Relaxed structures: P-3m1 PtTe2(0001) on P4/mcc TaTe4(100)

10 cells of PtTe2(0001) on 3 of TaTe4(100), with [1-100] along [001]; the film is strained by −1.9% and −2.8% in the plane and +4.2% along its normal. The learned potential PET-MAD placed the film on the substrate, for up to three pairs of terminations. DFT then relaxed up to 6 Å on each side of the interface, with the rest of the substrate held and the rest of the film rigid, and the same atoms of each slab alone.

The interface (30 Pt, 12 Ta and 108 Te atoms), relaxed in r2SCAN+rVV10:
150
Lattice="0 6.8657 0 -19.655 0 0 0 0 40.96" pbc="T T F"
Te -13.731 0.004 6.712
Te -7.179 0.004 6.712
Te -0.628 0.004 6.712
Te -19.029 3.436 6.714
Te -12.477 3.436 6.714
Te -5.926 3.436 6.714
Te -17.57 0.003 7.824
Te -11.018 0.003 7.824
Te -4.467 0.003 7.824
Te -15.192 3.438 7.82
Te -8.64 3.438 7.82
Te -2.089 3.438 7.82
Ta -13.105 1.724 8.918
Ta -6.553 1.724 8.918
Ta -0.001 1.724 8.918
Ta -13.106 5.157 8.916
Ta -6.555 5.157 8.916
Ta -0.003 5.157 8.916
Te -15.257 0.005 9.793
Te -8.705 0.005 9.793
Te -2.153 0.005 9.793
Te -17.503 3.44 9.789
Te -10.952 3.44 9.789
Te -4.4 3.44 9.789
Te -18.631 0.003 11.017
Te -12.08 0.003 11.017
Te -5.528 0.003 11.017
Te -14.131 3.436 11.019
Te -7.579 3.436 11.019
Te -1.028 3.436 11.019
Te -14.045 0.027 13.21
Te -7.501 0.031 13.211
Te -18.704 3.332 13.197
Te -12.154 3.462 13.211
Te -5.611 3.462 13.21
Te -0.951 6.765 13.197
Te -10.945 0.034 14.424
Te -4.396 0.02 14.402
Te -2.163 3.331 14.394
Te -15.261 3.45 14.402
Te -8.711 3.469 14.425
Te -17.493 6.764 14.394
Ta -19.65 1.586 15.317
Ta -13.107 1.752 15.339
Ta -6.551 1.756 15.342
Ta -0.006 5.018 15.317
Ta -13.105 5.184 15.341
Ta -6.548 5.188 15.34
Te -17.546 3.33 16.349
Te -2.11 6.764 16.349
Te -15.225 0.016 16.357
Te -8.657 0.041 16.372
Te -10.999 3.472 16.371
Te -4.431 3.451 16.357
Te -12.407 0.046 17.506
Te -5.812 0.047 17.484
Te -0.709 3.295 17.473
Te -13.843 3.476 17.484
Te -7.248 3.483 17.508
Te -18.948 6.728 17.473
Te -14.768 1.607 20.295
Te -6.917 1.605 20.327
Te -2.965 1.646 20.254
Te -18.69 1.668 20.297
Te -10.82 1.653 20.289
Te -12.776 5.04 20.329
Te -4.924 5.038 20.294
Te -16.726 5.08 20.256
Te -8.872 5.085 20.287
Te -1.001 5.101 20.295
Pt -16.721 2.811 21.718
Pt -12.802 2.772 21.738
Pt -8.868 2.804 21.733
Pt -4.933 2.78 21.721
Pt -1.01 2.809 21.713
Pt -18.682 6.241 21.714
Pt -14.759 6.214 21.723
Pt -10.823 6.237 21.733
Pt -6.889 6.203 21.737
Pt -2.971 6.243 21.716
Te -16.722 0.533 23.097
Te -12.798 0.497 23.131
Te -8.852 0.525 23.119
Te -4.932 0.51 23.12
Te -0.998 0.528 23.106
Te -14.759 3.945 23.122
Te -6.894 3.929 23.13
Te -18.695 3.961 23.107
Te -10.838 3.958 23.121
Te -2.97 3.966 23.095
Te -18.69 1.587 25.849
Te -14.759 1.587 25.849
Te -10.828 1.587 25.849
Te -6.897 1.587 25.849
Te -2.966 1.587 25.849
Te -16.725 5.02 25.849
Te -12.794 5.02 25.849
Te -8.863 5.02 25.849
Te -4.932 5.02 25.849
Te -1.001 5.02 25.849
Pt -16.725 2.737 27.265
Pt -12.794 2.737 27.265
Pt -8.863 2.737 27.265
Pt -4.932 2.737 27.265
Pt -1.001 2.737 27.265
Pt -18.691 6.17 27.265
Pt -14.76 6.17 27.265
Pt -10.829 6.17 27.265
Pt -6.898 6.17 27.265
Pt -2.967 6.17 27.265
Te -16.726 0.454 28.682
Te -12.794 0.454 28.682
Te -8.864 0.454 28.682
Te -4.933 0.454 28.682
Te -1.002 0.454 28.682
Te -18.691 3.886 28.682
Te -14.76 3.886 28.682
Te -10.829 3.886 28.682
Te -6.898 3.886 28.682
Te -2.967 3.886 28.682
Te -18.693 1.612 31.43
Te -14.762 1.612 31.43
Te -10.831 1.612 31.43
Te -6.9 1.612 31.43
Te -2.969 1.612 31.43
Te -16.727 5.045 31.43
Te -12.796 5.045 31.43
Te -8.865 5.045 31.43
Te -4.934 5.045 31.43
Te -1.003 5.045 31.43
Pt -16.727 2.763 32.838
Pt -12.796 2.763 32.838
Pt -8.865 2.763 32.838
Pt -4.934 2.763 32.838
Pt -1.003 2.763 32.838
Pt -18.692 6.196 32.838
Pt -14.761 6.196 32.838
Pt -10.83 6.196 32.838
Pt -6.899 6.196 32.838
Pt -2.968 6.196 32.838
Te -16.727 0.481 34.275
Te -12.796 0.481 34.275
Te -8.865 0.481 34.275
Te -4.934 0.481 34.275
Te -1.004 0.481 34.275
Te -18.693 3.914 34.275
Te -14.762 3.914 34.275
Te -10.831 3.914 34.275
Te -6.9 3.914 34.275
Te -2.969 3.914 34.275

The strained slab of P-3m1 PtTe2(0001) alone (30 Pt and 60 Te atoms), relaxed in r2SCAN+rVV10:
90
Lattice="0 6.8657 0 -19.655 0 0 0 0 28" pbc="T T F"
Te -18.692 1.65 7.005
Te -14.761 1.65 7.004
Te -10.83 1.65 7.006
Te -6.899 1.65 7.005
Te -2.968 1.65 7.005
Te -16.726 5.082 7.006
Te -12.795 5.082 7.006
Te -8.864 5.082 7.005
Te -4.933 5.082 7.006
Te -1.002 5.082 7.005
Pt -16.725 2.804 8.441
Pt -12.796 2.804 8.441
Pt -8.863 2.805 8.441
Pt -4.933 2.804 8.441
Pt -1.002 2.804 8.441
Pt -18.692 6.238 8.441
Pt -14.76 6.238 8.441
Pt -10.829 6.237 8.441
Pt -6.899 6.238 8.441
Pt -2.967 6.238 8.441
Te -16.726 0.532 9.825
Te -12.794 0.532 9.825
Te -8.864 0.533 9.825
Te -4.933 0.532 9.825
Te -1.002 0.533 9.825
Te -18.691 3.965 9.824
Te -14.76 3.966 9.825
Te -10.829 3.965 9.825
Te -6.898 3.966 9.825
Te -2.967 3.965 9.825
Te -18.689 1.669 12.585
Te -14.758 1.669 12.585
Te -10.827 1.669 12.585
Te -6.896 1.669 12.585
Te -2.965 1.669 12.585
Te -16.724 5.102 12.585
Te -12.793 5.102 12.585
Te -8.861 5.102 12.585
Te -4.931 5.102 12.585
Te -1 5.102 12.585
Pt -16.724 2.819 14.002
Pt -12.793 2.819 14.002
Pt -8.862 2.819 14.002
Pt -4.931 2.819 14.002
Pt -1 2.819 14.002
Pt -18.689 6.252 14.002
Pt -14.758 6.252 14.002
Pt -10.827 6.252 14.002
Pt -6.896 6.252 14.002
Pt -2.965 6.252 14.002
Te -16.724 0.536 15.418
Te -12.793 0.536 15.418
Te -8.862 0.536 15.418
Te -4.931 0.536 15.418
Te -1 0.536 15.418
Te -18.689 3.969 15.418
Te -14.759 3.969 15.418
Te -10.828 3.969 15.418
Te -6.897 3.969 15.418
Te -2.966 3.969 15.418
Te -18.691 1.694 18.166
Te -14.76 1.694 18.166
Te -10.829 1.694 18.166
Te -6.898 1.694 18.166
Te -2.967 1.694 18.166
Te -16.726 5.127 18.166
Te -12.795 5.127 18.166
Te -8.864 5.127 18.166
Te -4.933 5.127 18.166
Te -1.002 5.127 18.166
Pt -16.725 2.845 19.574
Pt -12.794 2.845 19.574
Pt -8.863 2.845 19.574
Pt -4.932 2.845 19.574
Pt -1.001 2.845 19.574
Pt -18.691 6.278 19.574
Pt -14.76 6.278 19.574
Pt -10.829 6.278 19.574
Pt -6.898 6.278 19.574
Pt -2.967 6.278 19.574
Te -16.726 0.563 21.011
Te -12.795 0.563 21.011
Te -8.864 0.563 21.011
Te -4.933 0.563 21.011
Te -1.002 0.563 21.011
Te -18.692 3.996 21.011
Te -14.761 3.996 21.011
Te -10.83 3.996 21.011
Te -6.899 3.996 21.011
Te -2.968 3.996 21.011
